Relaxed structures from a DFT study of an adatom of Zr on free-standing monolayer 1T-ZrS2

They can include metastable forms and reference structures, such as a clean host or a free molecule. Learned potentials proposed many of the starting structures, and made any amorphous part.

A slab (S72Zr37), relaxed in HSE06:
109
Lattice="22.0655 0 0 -11.0328 19.1093 0 0 0 19" pbc="T T F"
S 1.837 1.027 7.54
S 20.262 1.082 7.533
S 3.677 4.247 7.507
S -0.032 4.262 7.542
S 7.371 4.254 7.535
S 5.53 7.442 7.537
S 5.51 1.041 7.55
S 9.191 1.059 7.552
S 12.883 1.08 7.567
S 16.547 1.115 7.554
S 11.058 4.267 7.59
S 14.729 4.286 7.615
S 18.395 4.273 7.618
S -1.855 7.437 7.627
S 1.817 7.436 7.553
S 9.225 7.45 7.595
S -0.023 10.607 7.604
S 3.674 10.614 7.555
S 7.385 10.628 7.593
S -1.858 13.789 7.61
S 1.831 13.789 7.56
S 5.539 13.801 7.57
S 9.237 13.796 7.619
S -7.359 16.969 7.625
S -3.697 16.971 7.603
S -0.014 16.985 7.559
S 3.69 16.992 7.563
S 7.4 16.955 7.555
S 11.058 16.978 7.62
S 12.898 7.448 7.655
S 16.55 7.44 7.674
S -3.684 10.612 7.661
S 11.06 10.631 7.657
S 14.718 10.62 7.686
S -5.524 13.797 7.661
S 12.878 13.797 7.675
Zr 7.303 19.078 8.789
Zr 1.78 3.151 8.923
Zr 5.481 3.183 8.948
Zr 3.658 6.339 8.949
Zr 3.637 0.037 9
Zr 7.334 0.01 9.009
Zr 11.011 0.01 8.98
Zr 14.673 -0.001 9.017
Zr 9.179 3.19 8.977
Zr 12.869 3.185 9.04
Zr 16.55 3.261 9.003
Zr 0.012 6.316 9.003
Zr 7.344 6.363 8.974
Zr 11.027 6.367 9.05
Zr 1.837 9.531 9.012
Zr 5.513 9.538 8.981
Zr -0.002 12.731 9.021
Zr 3.675 12.715 8.982
Zr 7.353 12.735 9.044
Zr -1.847 15.927 9.02
Zr 1.827 15.918 8.96
Zr 5.496 15.892 9.018
Zr 9.259 15.885 9.006
Zr 22.007 0.053 9.084
Zr 20.242 3.107 9.086
Zr -3.641 6.35 9.063
Zr 14.712 6.395 9.1
Zr -1.824 9.54 9.085
Zr -5.497 9.556 9.108
Zr 9.189 9.55 9.052
Zr 12.879 9.558 9.106
Zr -3.676 12.741 9.081
Zr 11.056 12.727 9.104
Zr -7.344 12.756 9.108
Zr -5.522 15.945 9.084
Zr -9.193 15.965 9.062
S 3.697 2.145 10.409
S 7.35 2.14 10.408
S 11.018 2.115 10.43
S 14.704 2.112 10.438
S 1.868 5.313 10.411
S 5.508 5.303 10.393
S 9.173 5.298 10.436
S 3.69 8.48 10.411
S 7.337 8.478 10.437
S 1.857 11.68 10.435
S 5.501 11.669 10.433
S 0.021 14.875 10.433
S 3.671 14.865 10.421
S 7.342 14.863 10.441
S 1.838 18.041 10.42
S -1.828 18.063 10.433
S 5.56 18.073 10.379
S 18.308 2.054 10.543
S 0.165 2.219 10.539
S -1.812 5.274 10.505
S 12.864 5.294 10.492
S 16.569 5.273 10.517
S -3.657 8.478 10.522
S 0.031 8.475 10.463
S 11.018 8.483 10.5
S 14.716 8.488 10.546
S -5.501 11.687 10.537
S -1.813 11.687 10.494
S 9.178 11.677 10.495
S 12.871 11.684 10.547
S -7.358 14.888 10.521
S -3.656 14.881 10.493
S 11.013 14.898 10.519
S 9.094 18.012 10.543
S -9.208 18.089 10.503
S -5.516 18.084 10.46
Zr 20.309 1.108 11.493

A slab (S72Zr37, net moment 4 μB), relaxed in HSE06:
109
Lattice="22.0655 0 0 -11.0328 19.1093 0 0 0 19" pbc="T T F"
S 1.834 1.067 7.544
S 5.536 1.072 7.543
S 16.532 1.072 7.544
S 20.233 1.067 7.545
S 11.034 10.595 7.543
S 9.187 13.803 7.544
S 12.881 13.802 7.545
S -7.352 16.978 7.545
S 7.353 16.978 7.545
S 9.196 1.064 7.573
S 12.872 1.064 7.573
S 0.001 4.244 7.569
S 3.682 4.246 7.56
S 7.359 4.245 7.572
S 11.035 4.246 7.573
S 14.709 4.245 7.573
S 18.385 4.246 7.56
S -1.835 7.431 7.569
S 1.836 7.431 7.567
S 5.518 7.431 7.565
S 9.198 7.429 7.572
S 12.871 7.429 7.573
S 16.55 7.43 7.566
S -3.675 10.619 7.569
S 0.001 10.616 7.555
S 3.677 10.619 7.568
S 7.358 10.614 7.56
S 14.71 10.613 7.561
S -5.517 13.802 7.571
S -1.84 13.798 7.569
S 1.842 13.798 7.569
S 5.519 13.802 7.569
S -3.675 16.988 7.561
S 0.002 16.987 7.566
S 3.677 16.989 7.561
S 11.033 16.986 7.582
Zr 3.734 0.032 8.913
Zr 18.334 0.032 8.916
Zr 11.033 12.676 8.914
Zr 0 0.037 8.958
Zr 11.035 0.001 9.003
Zr -1.851 3.203 8.994
Zr 1.85 3.203 8.993
Zr 5.525 3.207 9.013
Zr 9.2 3.187 9.014
Zr 12.87 3.187 9.015
Zr 16.543 3.206 9.015
Zr -3.674 6.383 8.999
Zr 0 6.376 9
Zr 3.674 6.384 8.996
Zr 7.358 6.369 9.001
Zr 11.035 6.364 9.014
Zr 14.711 6.368 9.004
Zr -5.502 9.549 8.999
Zr 9.18 9.537 9.013
Zr 12.888 9.537 9.014
Zr -1.832 9.558 9.005
Zr 1.832 9.559 9.004
Zr 5.503 9.55 8.996
Zr -7.344 12.719 8.995
Zr -3.671 12.736 9.002
Zr 0.001 12.732 9.005
Zr 3.672 12.737 9
Zr 7.345 12.72 8.994
Zr -9.163 15.907 8.958
Zr -5.494 15.925 8.995
Zr -1.826 15.914 8.998
Zr 1.83 15.915 8.999
Zr 5.495 15.926 8.995
Zr 9.162 15.906 8.958
Zr -3.653 19.104 9.014
Zr 3.657 19.105 9.015
S 0.001 2.101 10.44
S 3.685 2.108 10.415
S 7.352 2.121 10.446
S 11.033 2.119 10.446
S 14.714 2.121 10.449
S 18.382 2.108 10.418
S -1.839 5.302 10.438
S 1.841 5.302 10.435
S 5.516 5.313 10.438
S 9.191 5.31 10.444
S 12.876 5.31 10.446
S 16.55 5.312 10.44
S 0 8.489 10.44
S 3.678 8.493 10.447
S 7.351 8.492 10.438
S 11.033 8.497 10.446
S 14.715 8.492 10.44
S -5.522 11.68 10.438
S -1.842 11.68 10.44
S 1.843 11.68 10.441
S 5.523 11.68 10.435
S 9.211 11.68 10.415
S 12.856 11.68 10.416
S -7.374 14.874 10.44
S -3.682 14.867 10.437
S 0 14.863 10.45
S 3.683 14.866 10.438
S 7.375 14.873 10.441
S -1.835 18.045 10.44
S 1.836 18.045 10.44
S -5.526 18.061 10.415
S 5.527 18.06 10.418
S -3.677 8.493 10.45
S 11.032 14.763 10.496
S -9.106 18.098 10.496
S 9.109 18.096 10.497
Zr 11.035 16.985 11.457

A slab (S72Zr37), relaxed in HSE06:
109
Lattice="22.0655 0 0 -11.0328 19.1093 0 0 0 19" pbc="T T F"
S 11.052 16.974 7.522
S 5.522 1.046 7.555
S 1.832 1.054 7.554
S 9.199 1.052 7.58
S 12.883 1.057 7.605
S 16.545 1.064 7.6
S 20.219 1.056 7.589
S -0.007 4.237 7.589
S 3.669 4.239 7.557
S 7.36 4.238 7.556
S 11.045 4.24 7.58
S 14.72 4.239 7.605
S 18.384 4.239 7.607
S -1.842 7.432 7.596
S 1.831 7.431 7.575
S 5.512 7.435 7.551
S 9.204 7.432 7.556
S 12.882 7.432 7.581
S 16.554 7.435 7.601
S -3.679 10.625 7.611
S -0.006 10.62 7.595
S 3.674 10.624 7.575
S 7.358 10.628 7.558
S 11.049 10.619 7.556
S 14.718 10.624 7.595
S -5.515 13.8 7.608
S -1.847 13.798 7.61
S 1.837 13.804 7.596
S 5.521 13.812 7.589
S 9.197 13.812 7.555
S 12.894 13.812 7.572
S -7.353 16.962 7.572
S -3.68 16.976 7.595
S 0 16.98 7.601
S 3.683 16.993 7.607
S 7.357 16.995 7.59
Zr 11.023 -0.001 9.022
Zr 18.348 0.023 8.987
Zr -1.831 3.184 9.028
Zr 1.85 3.171 9.008
Zr 5.507 3.173 8.989
Zr 9.188 3.185 9
Zr 12.867 3.187 9.033
Zr -3.676 6.376 9.029
Zr 0.005 6.367 9.017
Zr 3.683 6.365 8.992
Zr 7.358 6.368 8.973
Zr 11.03 6.375 9
Zr 14.706 6.379 9.022
Zr -5.52 9.568 9.037
Zr -1.841 9.558 9.033
Zr 1.841 9.554 9.011
Zr 5.523 9.552 8.993
Zr 9.199 9.568 8.991
Zr 12.874 9.567 9.013
Zr -0.004 12.74 9.033
Zr 3.683 12.737 9.017
Zr 7.373 12.737 9.008
Zr 11.059 12.755 8.953
Zr 14.686 12.765 9.018
Zr -5.551 15.933 9.018
Zr -1.852 15.921 9.037
Zr 1.834 15.92 9.029
Zr 5.521 15.919 9.028
Zr 9.217 15.933 8.966
Zr -7.355 19.078 8.954
Zr -3.687 19.102 9.012
Zr 11.037 19.086 8.963
Zr 16.547 3.202 9.057
Zr -3.69 12.747 9.059
Zr 12.805 15.963 9.077
Zr 3.662 19.103 9.057
S 0.01 2.086 10.449
S 3.69 2.131 10.421
S 7.348 2.126 10.432
S 1.85 5.3 10.435
S 5.522 5.31 10.415
S 9.187 5.312 10.426
S 3.688 8.487 10.429
S 7.356 8.487 10.416
S 11.027 8.497 10.433
S 5.529 11.673 10.436
S 9.194 11.664 10.421
S 12.859 11.68 10.449
S -5.524 18.058 10.449
S 11.022 2.126 10.452
S 14.707 2.125 10.476
S 18.393 2.114 10.465
S -1.83 5.302 10.459
S 12.864 5.316 10.452
S 16.55 5.317 10.472
S -3.675 8.491 10.467
S 0.01 8.488 10.452
S 14.704 8.495 10.459
S -5.531 11.681 10.471
S -1.833 11.675 10.473
S 1.848 11.673 10.452
S 10.996 14.733 10.55
S -7.381 14.878 10.49
S -3.688 14.875 10.471
S 0.003 14.863 10.467
S 3.688 14.859 10.459
S 7.392 14.873 10.45
S 1.831 18.043 10.472
S 5.527 18.048 10.465
S -9.102 18.145 10.549
S -1.844 18.053 10.458
S 9.14 18.081 10.565
Zr 11.075 16.961 11.478

A slab (S72Zr37, charge -1, net moment 1 μB), relaxed in r2SCAN+rVV10:
109
Lattice="22.0701 0 0 -11.035 19.1132 0 0 0 19" pbc="T T F"
S 5.51 1.057 7.521
S 9.202 1.053 7.534
S 7.353 4.255 7.532
S 11.049 4.253 7.546
S 11.049 16.998 7.502
S 1.811 1.067 7.55
S 12.891 1.057 7.566
S 16.569 1.067 7.585
S 20.234 1.078 7.591
S -0.01 4.256 7.617
S 3.654 4.254 7.565
S 14.733 4.253 7.588
S 18.4 4.255 7.621
S -1.836 7.438 7.649
S 1.821 7.438 7.624
S 5.501 7.446 7.575
S 9.2 7.447 7.56
S 12.891 7.444 7.585
S 16.569 7.442 7.628
S -0.007 10.616 7.645
S 3.668 10.623 7.618
S 7.354 10.634 7.592
S 11.049 10.629 7.579
S 14.726 10.622 7.62
S -5.514 13.791 7.619
S -1.843 13.786 7.628
S 1.837 13.794 7.621
S 5.521 13.807 7.618
S 9.199 13.805 7.586
S 12.89 13.799 7.591
S -7.365 16.962 7.552
S -3.683 16.964 7.567
S 0.004 16.969 7.58
S 3.691 16.981 7.596
S 7.359 16.993 7.588
S -3.673 10.619 7.65
Zr -7.4 19.087 8.948
Zr 11.031 0 8.987
Zr 18.421 0.004 9.012
Zr 1.837 3.136 9.018
Zr 5.497 3.164 8.969
Zr 9.187 3.18 8.96
Zr 12.877 3.182 8.995
Zr 16.566 3.176 9.043
Zr 20.246 3.152 9.047
Zr 3.676 6.355 9.034
Zr 7.355 6.368 8.981
Zr 11.033 6.375 8.992
Zr 14.715 6.372 9.036
Zr 5.526 9.555 9.036
Zr 9.202 9.576 9.02
Zr 12.873 9.573 9.037
Zr 11.053 12.766 9.008
Zr 14.691 12.771 9.048
Zr -5.561 15.949 9.02
Zr -1.854 15.934 9.037
Zr 1.843 15.935 9.039
Zr 9.239 15.952 8.985
Zr -3.707 19.106 8.969
Zr 3.698 19.109 9.027
Zr -3.674 6.362 9.079
Zr 0.004 6.354 9.086
Zr -5.523 9.565 9.08
Zr -1.841 9.555 9.096
Zr 1.841 9.553 9.073
Zr -0.002 12.746 9.078
Zr 3.686 12.747 9.059
Zr -3.692 12.754 9.088
Zr 7.375 12.754 9.052
Zr 5.539 15.938 9.054
Zr 12.801 15.962 9.058
Zr 11.028 19.034 9.055
S 3.699 2.126 10.437
S 7.354 2.123 10.407
S 11.023 2.128 10.422
S 5.532 5.296 10.433
S 9.194 5.298 10.42
S 12.859 5.302 10.449
S -5.506 18.069 10.438
S -1.845 18.071 10.436
S 0.01 2.09 10.501
S 14.703 2.124 10.463
S 18.39 2.118 10.495
S -1.838 5.292 10.512
S 1.858 5.287 10.483
S 16.54 5.302 10.495
S -3.685 8.491 10.526
S 0.009 8.491 10.524
S 3.694 8.484 10.485
S 7.363 8.479 10.452
S 11.03 8.486 10.458
S 14.7 8.488 10.493
S -5.533 11.689 10.513
S -1.837 11.689 10.526
S 1.848 11.684 10.509
S 5.529 11.677 10.488
S 9.194 11.664 10.475
S 12.867 11.678 10.492
S -7.382 14.89 10.502
S -3.689 14.893 10.486
S -0.001 14.885 10.489
S 3.683 14.875 10.49
S 7.393 14.885 10.488
S 1.829 18.064 10.457
S 5.505 18.056 10.479
S 11.009 14.759 10.593
S -9.07 18.124 10.555
S 9.095 18.079 10.596
Zr 11.068 17.004 11.498

A slab (S72Zr37, charge -1, net moment 1 μB), relaxed in HSE06:
109
Lattice="22.0655 0 0 -11.0328 19.1093 0 0 0 19" pbc="T T F"
S 5.505 1.055 7.543
S 11.049 16.995 7.516
S 1.809 1.065 7.556
S 9.195 1.059 7.555
S 12.883 1.061 7.571
S 16.569 1.064 7.579
S 20.24 1.071 7.586
S -0.004 4.245 7.601
S 3.66 4.245 7.571
S 7.353 4.249 7.557
S 14.723 4.249 7.586
S 18.397 4.246 7.601
S 11.041 4.251 7.567
S -1.835 7.429 7.607
S 1.831 7.428 7.596
S 5.508 7.437 7.575
S 9.199 7.441 7.574
S 12.88 7.441 7.587
S 16.558 7.437 7.601
S -3.678 10.62 7.607
S -0.002 10.615 7.596
S 3.677 10.619 7.588
S 7.36 10.63 7.585
S 11.045 10.632 7.582
S 14.714 10.625 7.602
S -5.52 13.798 7.601
S -1.845 13.795 7.595
S 1.842 13.798 7.587
S 5.528 13.807 7.598
S 9.2 13.809 7.584
S 12.886 13.807 7.588
S -7.367 16.958 7.557
S -3.688 16.971 7.57
S 0 16.976 7.572
S 3.693 16.982 7.582
S 7.366 16.986 7.583
Zr -7.424 19.069 8.949
Zr 11.027 0 8.988
Zr 18.435 -0.002 8.991
Zr 1.835 3.129 9.01
Zr 20.245 3.146 9.026
Zr 5.492 3.156 8.982
Zr 9.183 3.178 8.981
Zr 12.875 3.181 9.001
Zr 16.566 3.175 9.023
Zr -3.67 6.361 9.038
Zr 0.005 6.351 9.047
Zr 3.675 6.352 9.02
Zr 7.353 6.365 8.99
Zr 11.031 6.374 9.002
Zr 14.713 6.371 9.019
Zr -5.52 9.565 9.039
Zr -1.841 9.553 9.034
Zr 1.842 9.55 9.024
Zr 5.525 9.553 9.015
Zr 9.202 9.577 9.015
Zr 12.871 9.574 9.025
Zr -0.002 12.745 9.024
Zr 3.687 12.745 9.022
Zr -3.691 12.753 9.047
Zr 7.377 12.755 9.034
Zr 11.055 12.781 8.994
Zr 14.685 12.775 9.027
Zr -5.567 15.947 9.011
Zr -1.855 15.931 9.018
Zr 1.842 15.932 9.012
Zr 5.542 15.936 9.032
Zr 9.246 15.954 8.996
Zr -3.715 19.102 8.981
Zr 3.701 19.104 9.011
Zr 12.789 15.968 9.08
Zr 11.029 19.016 9.079
S 3.689 2.123 10.433
S 7.35 2.12 10.418
S 11.027 2.123 10.426
S 14.709 2.121 10.446
S 5.524 5.299 10.429
S 9.192 5.302 10.428
S 12.867 5.304 10.442
S 3.685 8.491 10.45
S 7.357 8.485 10.438
S 11.031 8.492 10.449
S 0.002 14.871 10.448
S -5.51 18.058 10.433
S -1.842 18.058 10.427
S 1.834 18.053 10.436
S 0.006 2.1 10.49
S 18.389 2.118 10.466
S -1.837 5.299 10.469
S 1.849 5.295 10.455
S 16.546 5.305 10.461
S -3.676 8.493 10.469
S 0.006 8.496 10.466
S 14.707 8.491 10.462
S -5.523 11.683 10.47
S -1.833 11.682 10.465
S 1.843 11.681 10.454
S 5.521 11.678 10.453
S 9.192 11.668 10.454
S 12.868 11.681 10.469
S -7.372 14.879 10.491
S -3.683 14.878 10.454
S 3.679 14.868 10.452
S 7.382 14.879 10.469
S 5.507 18.051 10.452
S 11.003 14.758 10.587
S -9.071 18.12 10.557
S 9.088 18.076 10.587
Zr 11.061 17.002 11.484

A slab (S72Zr37, charge -2), relaxed in r2SCAN+rVV10:
109
Lattice="22.0701 0 0 -11.035 19.1132 0 0 0 19" pbc="T T F"
S 5.505 1.054 7.547
S 16.569 1.054 7.549
S 11.037 4.248 7.541
S 11.037 10.636 7.548
S 11.036 16.99 7.505
S 1.822 1.073 7.561
S 9.193 1.052 7.554
S 12.881 1.052 7.555
S 20.251 1.073 7.562
S 7.347 4.25 7.553
S 14.727 4.249 7.555
S 0.001 4.252 7.61
S 3.66 4.251 7.583
S 18.413 4.251 7.585
S -1.829 7.437 7.623
S 1.83 7.438 7.621
S 5.5 7.444 7.586
S 9.19 7.443 7.553
S 12.883 7.443 7.554
S 16.573 7.444 7.588
S -3.669 10.626 7.623
S 0.001 10.619 7.631
S 3.671 10.626 7.621
S 7.346 10.635 7.583
S 14.727 10.635 7.584
S -5.512 13.802 7.61
S -1.84 13.794 7.623
S 1.841 13.795 7.623
S 5.515 13.803 7.61
S 9.178 13.815 7.561
S 12.894 13.816 7.561
S -7.356 16.968 7.561
S -3.684 16.972 7.583
S 0.002 16.968 7.588
S 3.687 16.972 7.585
S 7.358 16.968 7.562
Zr 11.037 0 8.994
Zr 1.829 3.128 9.031
Zr 20.244 3.127 9.032
Zr 5.49 3.154 8.994
Zr 9.187 3.181 8.974
Zr 12.886 3.18 8.975
Zr 16.584 3.152 8.997
Zr 3.679 6.354 9.044
Zr 7.357 6.373 8.994
Zr 11.037 6.384 8.973
Zr 14.716 6.372 8.996
Zr 18.394 6.353 9.048
Zr 5.534 9.566 9.044
Zr 9.212 9.6 8.995
Zr 12.861 9.6 8.996
Zr 16.538 9.567 9.046
Zr 7.402 12.781 9.032
Zr 11.036 12.825 8.986
Zr 14.67 12.782 9.031
Zr -5.572 15.947 9.03
Zr -1.854 15.937 9.046
Zr 1.856 15.937 9.048
Zr 5.574 15.947 9.032
Zr -7.424 19.074 8.984
Zr -3.719 19.105 8.995
Zr 3.724 19.105 8.997
Zr 7.429 19.072 8.987
Zr 0.001 6.346 9.074
Zr -1.844 9.553 9.07
Zr 1.846 9.554 9.069
Zr 0.001 12.75 9.069
Zr -3.699 12.755 9.076
Zr 3.701 12.755 9.074
Zr 9.274 15.972 9.063
Zr 12.797 15.973 9.063
Zr 11.036 19.024 9.063
S 7.358 2.124 10.433
S 11.036 2.133 10.426
S 14.715 2.124 10.436
S 9.205 5.306 10.425
S 12.868 5.306 10.426
S 11.036 8.495 10.434
S 0.002 2.098 10.507
S 3.691 2.126 10.465
S 18.383 2.126 10.468
S -1.846 5.294 10.489
S 1.849 5.294 10.488
S 5.533 5.3 10.451
S 16.539 5.3 10.453
S -3.689 8.489 10.492
S 0.001 8.492 10.508
S 3.692 8.488 10.49
S 7.373 8.488 10.451
S 14.699 8.488 10.452
S -5.535 11.681 10.489
S -1.84 11.682 10.509
S 1.843 11.682 10.508
S 5.536 11.681 10.488
S 9.201 11.671 10.467
S 12.871 11.671 10.467
S -7.378 14.88 10.506
S -3.687 14.883 10.489
S 0.001 14.88 10.492
S 3.689 14.881 10.489
S 7.38 14.879 10.507
S -5.509 18.061 10.465
S -1.839 18.07 10.452
S 1.841 18.07 10.453
S 5.512 18.06 10.468
S 11.036 14.749 10.585
S -9.09 18.112 10.584
S 9.096 18.11 10.586
Zr 11.039 16.991 11.495

A slab (S72Zr37, charge -2), relaxed in HSE06:
109
Lattice="22.0655 0 0 -11.0328 19.1093 0 0 0 19" pbc="T T F"
S 11.033 4.246 7.538
S 11.032 16.986 7.517
S 5.495 1.049 7.552
S 9.189 1.05 7.553
S 12.877 1.05 7.553
S 16.571 1.048 7.552
S 1.815 1.073 7.563
S 20.25 1.072 7.562
S 3.657 4.249 7.583
S 7.343 4.247 7.553
S 14.723 4.247 7.552
S 18.408 4.249 7.582
S 0 4.251 7.61
S -1.829 7.435 7.62
S 1.83 7.435 7.62
S 5.498 7.442 7.587
S 9.186 7.441 7.553
S 12.879 7.441 7.552
S 16.568 7.442 7.585
S -3.67 10.623 7.619
S 0 10.616 7.628
S 3.67 10.622 7.62
S 7.343 10.633 7.583
S 11.032 10.641 7.551
S 14.723 10.633 7.582
S -5.513 13.799 7.609
S -1.84 13.791 7.619
S 1.84 13.791 7.62
S 5.513 13.799 7.61
S 9.171 13.815 7.562
S 12.893 13.816 7.561
S -7.357 16.96 7.562
S -3.686 16.967 7.582
S 0 16.965 7.586
S 3.686 16.967 7.583
S 7.357 16.96 7.563
Zr 1.826 3.122 9.024
Zr 5.484 3.147 8.985
Zr 16.582 3.146 8.985
Zr 20.239 3.122 9.023
Zr 9.183 3.178 8.964
Zr 12.883 3.178 8.964
Zr 3.676 6.351 9.038
Zr 7.354 6.37 8.986
Zr 11.033 6.383 8.963
Zr 14.712 6.371 8.985
Zr 18.389 6.351 9.037
Zr 5.532 9.564 9.037
Zr 9.211 9.602 8.985
Zr 12.855 9.603 8.984
Zr 16.534 9.565 9.036
Zr 7.402 12.78 9.024
Zr 14.662 12.782 9.022
Zr 11.033 12.852 8.977
Zr -5.577 15.944 9.023
Zr -1.856 15.932 9.037
Zr 1.855 15.932 9.037
Zr 5.576 15.945 9.023
Zr -7.451 19.053 8.977
Zr -3.727 19.1 8.985
Zr 0 19.107 8.986
Zr 3.727 19.1 8.985
Zr 7.453 19.053 8.979
Zr 0 6.344 9.065
Zr -1.845 9.551 9.058
Zr 1.844 9.551 9.059
Zr 0 12.746 9.058
Zr -3.7 12.752 9.064
Zr 3.699 12.752 9.065
Zr 9.281 15.974 9.08
Zr 12.783 15.975 9.079
Zr 11.032 19.007 9.08
S 3.686 2.123 10.448
S 7.354 2.122 10.416
S 11.033 2.132 10.407
S 14.711 2.123 10.416
S 18.379 2.123 10.448
S 5.531 5.296 10.434
S 9.202 5.304 10.407
S 12.864 5.304 10.407
S 16.534 5.297 10.433
S 7.372 8.486 10.434
S 11.033 8.494 10.415
S 14.693 8.486 10.433
S 9.199 11.67 10.448
S 12.868 11.67 10.447
S -5.512 18.055 10.448
S -1.841 18.066 10.433
S 1.841 18.066 10.434
S 5.512 18.055 10.448
S 0 2.106 10.497
S -1.848 5.294 10.471
S 1.847 5.294 10.472
S -3.689 8.486 10.473
S 0 8.491 10.491
S 3.689 8.486 10.475
S -5.533 11.677 10.471
S -1.841 11.679 10.49
S 1.84 11.679 10.491
S 5.533 11.677 10.472
S -7.371 14.871 10.497
S -3.686 14.877 10.471
S 0 14.876 10.474
S 3.685 14.877 10.471
S 7.37 14.871 10.498
S 11.032 14.747 10.581
S -9.094 18.106 10.581
S 9.095 18.104 10.584
Zr 11.034 16.985 11.483

A slab (S72Zr37, charge +2, net moment 2 μB), relaxed in HSE06:
109
Lattice="22.0655 0 0 -11.0328 19.1093 0 0 0 19" pbc="T T F"
S 1.859 1.048 7.49
S 5.562 1.069 7.519
S 20.189 1.058 7.536
S -0.006 4.234 7.526
S 3.69 4.235 7.52
S -1.85 7.43 7.53
S 1.837 7.427 7.505
S 5.53 7.423 7.513
S -3.689 10.622 7.548
S -0.009 10.62 7.519
S 3.68 10.617 7.503
S 7.374 10.609 7.523
S 11.053 10.569 7.528
S -1.851 13.806 7.543
S 1.833 13.81 7.522
S 5.525 13.811 7.521
S 9.224 13.78 7.49
S -7.36 16.972 7.544
S 7.336 17.031 7.525
S 11.067 16.971 7.53
S 9.203 1.065 7.577
S 12.878 1.071 7.598
S 16.515 1.085 7.57
S 7.374 4.237 7.553
S 11.045 4.242 7.596
S 14.708 4.24 7.604
S 18.365 4.238 7.573
S 9.214 7.422 7.558
S 12.875 7.424 7.587
S 16.536 7.428 7.57
S 14.701 10.612 7.575
S -5.529 13.807 7.561
S 12.881 13.81 7.553
S -3.679 16.994 7.563
S -0.004 16.999 7.558
S 3.673 17.012 7.563
Zr 0.003 0.065 8.809
Zr 9.122 15.884 8.771
Zr 3.786 0.034 8.876
Zr 18.261 0.08 8.948
Zr 0.003 6.385 8.939
Zr 3.68 6.381 8.933
Zr 5.505 9.542 8.931
Zr 1.832 9.557 8.936
Zr 11.063 12.616 8.883
Zr 3.662 12.728 8.93
Zr 11.028 0.003 9.009
Zr -1.838 3.227 8.974
Zr 1.861 3.218 8.954
Zr 5.534 3.215 8.991
Zr 9.2 3.189 9.02
Zr -3.675 6.389 8.975
Zr 7.361 6.364 8.966
Zr 11.032 6.36 9.027
Zr 14.707 6.372 9.02
Zr 9.174 9.52 9.001
Zr 12.899 9.516 9.031
Zr -5.502 9.559 8.989
Zr -1.836 9.561 8.963
Zr -7.344 12.728 8.987
Zr -3.676 12.739 8.985
Zr -0.006 12.734 8.959
Zr 7.33 12.699 8.956
Zr -9.17 15.914 8.986
Zr -5.5 15.926 8.981
Zr -1.837 15.912 8.981
Zr 1.82 15.914 8.964
Zr 5.471 15.904 8.971
Zr -3.636 19.105 9.016
Zr 3.624 19.106 9.05
Zr 12.861 3.191 9.051
Zr 16.526 3.235 9.055
S 7.399 14.881 10.344
S 0.01 2.078 10.36
S 3.68 2.111 10.369
S 7.344 2.125 10.431
S 18.406 2.105 10.427
S -1.821 5.309 10.402
S 1.842 5.305 10.377
S 5.505 5.322 10.397
S 9.177 5.315 10.439
S -3.664 8.496 10.414
S 0.01 8.489 10.381
S 3.677 8.493 10.369
S 7.334 8.494 10.401
S 11.024 8.499 10.44
S -5.519 11.684 10.425
S -1.832 11.676 10.403
S 1.847 11.673 10.376
S 5.517 11.677 10.375
S 9.204 11.684 10.372
S 12.844 11.693 10.417
S 3.682 14.847 10.395
S -7.377 14.879 10.439
S -3.683 14.865 10.42
S 0.004 14.852 10.406
S -1.838 18.034 10.44
S 1.829 18.022 10.448
S 5.537 18.04 10.419
S -5.539 18.066 10.406
S 11.024 2.114 10.46
S 14.713 2.12 10.473
S 12.874 5.317 10.466
S 16.567 5.327 10.458
S 14.725 8.499 10.453
S 10.963 14.793 10.466
S 9.207 18.027 10.459
S -9.142 18.146 10.466
Zr 11.101 16.956 11.51
